Relaxed crystal structures

ZrSeS (P3m1), relaxed in HSE06+D3:
{"group": "P3m1", "cell": {"a": 3.677, "c": 5.79}, "sites": [["Zr", "1a", 0, 0, 0], ["Se", "1b", "1/3", "2/3", 0.2793], ["S", "1c", "2/3", "1/3", 0.7592]]}

Zr2Se3S3 (Pm), relaxed in HSE06+D3:
{"group": "Pm", "cell": {"a": 5.226, "b": 3.658, "c": 8.967, "beta": 97.1}, "sites": [["Zr", "1a", 0.289, 0, 0.668], ["Zr", "1b", 0.7163, 0.5, 0.3349], ["Se", "1a", 0.7666, 0, 0.5603], ["Se", "1b", 0.2395, 0.5, 0.4433], ["S", "1a", 0.4679, 0, 0.1751], ["Se", "1a", 0.8811, 0, 0.1434], ["S", "1b", 0.5259, 0.5, 0.8345], ["S", "1b", 0.1324, 0.5, 0.8402]]}

ZrSnSe3 (R3m), relaxed in HSE06+D3:
{"group": "R3m", "cell": {"a": 3.757, "c": 30.468}, "sites": [["Zr", "3a", 0, 0, 0.3911], ["Sn", "3a", 0, 0, 0.5842], ["Se", "3a", 0, 0, 0.0053], ["Se", "3a", 0, 0, 0.7753], ["Se", "3a", 0, 0, 0.1996]]}

ZrSe2 (R-3m), relaxed in HSE06+D3:
{"group": "R-3m", "cell": {"a": 3.734, "c": 18.342}, "sites": [["Zr", "3a", 0, 0, 0], ["Se", "6c", 0, 0, 0.2477]]}

Zr2Se3S (Pm), relaxed in HSE06+D3:
{"group": "Pm", "cell": {"a": 6.411, "b": 3.701, "c": 5.882, "beta": 89.92}, "sites": [["Zr", "1a", 0.003, 0, 0], ["Zr", "1b", 0.4979, 0.5, 0.0072], ["Se", "1a", 0.3324, 0, 0.2777], ["Se", "1b", 0.8344, 0.5, 0.2726], ["Se", "1a", 0.6662, 0, 0.7377], ["S", "1b", 0.1683, 0.5, 0.7653]]}

ZrSe2S (P21/m), relaxed in HSE06+D3:
{"group": "P2_1/m", "cell": {"a": 5.214, "b": 3.675, "c": 9.346, "beta": 100.31}, "sites": [["Zr", "2e", 0.2995, 0.25, 0.6617], ["Se", "2e", 0.766, 0.25, 0.5555], ["Se", "2e", 0.4313, 0.25, 0.1558], ["S", "2e", 0.8616, 0.25, 0.1816]]}

Zr2Se3S3 (Pm), relaxed in HSE06+D3:
{"group": "Pm", "cell": {"a": 5.165, "b": 3.651, "c": 9.011, "beta": 98.01}, "sites": [["Zr", "1a", 0.29, 0, 0.657], ["Zr", "1b", 0.7088, 0.5, 0.3377], ["Se", "1a", 0.7663, 0, 0.5569], ["S", "1b", 0.2351, 0.5, 0.4464], ["S", "1a", 0.4511, 0, 0.1792], ["Se", "1a", 0.8666, 0, 0.1452], ["S", "1b", 0.5456, 0.5, 0.819], ["Se", "1b", 0.1304, 0.5, 0.8507]]}
